Relaxed structures: Fm-3m Xe(100) on Fm-3m CsF(100)

1 cell of Xe(100) on 1 of CsF(100), with [01-1] along [011]; the film is strained by −2.8% and −2.8% in the plane and +3.7% along its normal. The learned potential PET-MAD placed the film on the substrate, for up to three pairs of terminations. DFT then relaxed up to 6 Å on each side of the interface, with the rest of the substrate held and the rest of the film rigid, and the same atoms of each slab alone.

The interface (Cs7F7Xe6), relaxed in r2SCAN+rVV10:
20
Lattice="4.2077 0 0 0 4.2077 0 0 0 51.2" pbc="T T F"
Cs 4.205 0.002 6.684
F 2.099 2.104 6.794
F 4.207 0.008 9.627
Cs 2.111 2.112 9.697
Cs 0 0 12.686
F 2.104 2.104 12.686
F 0 0 15.662
Cs 2.104 2.104 15.662
Cs 0 0 18.637
F 2.104 2.104 18.637
Cs 2.099 2.081 21.636
F 4.2 4.183 21.681
F 2.096 2.043 24.565
Cs 4.203 4.149 24.645
Xe 3.156 2.024 28.254
Xe 1.091 4.123 31.551
Xe 3.193 2.011 34.752
Xe 1.089 4.115 37.925
Xe 3.181 1.999 41.151
Xe 1.067 4.115 44.421

The strained slab of Fm-3m Xe(100) alone (Xe6), relaxed in r2SCAN+rVV10:
6
Lattice="4.2077 0 0 0 4.2077 0 0 0 30.24" pbc="T T F"
Xe 3.186 2.01 7.048
Xe 1.088 4.122 10.295
Xe 3.208 2.019 13.524
Xe 1.104 4.123 16.697
Xe 3.197 2.006 19.922
Xe 1.082 4.122 23.192
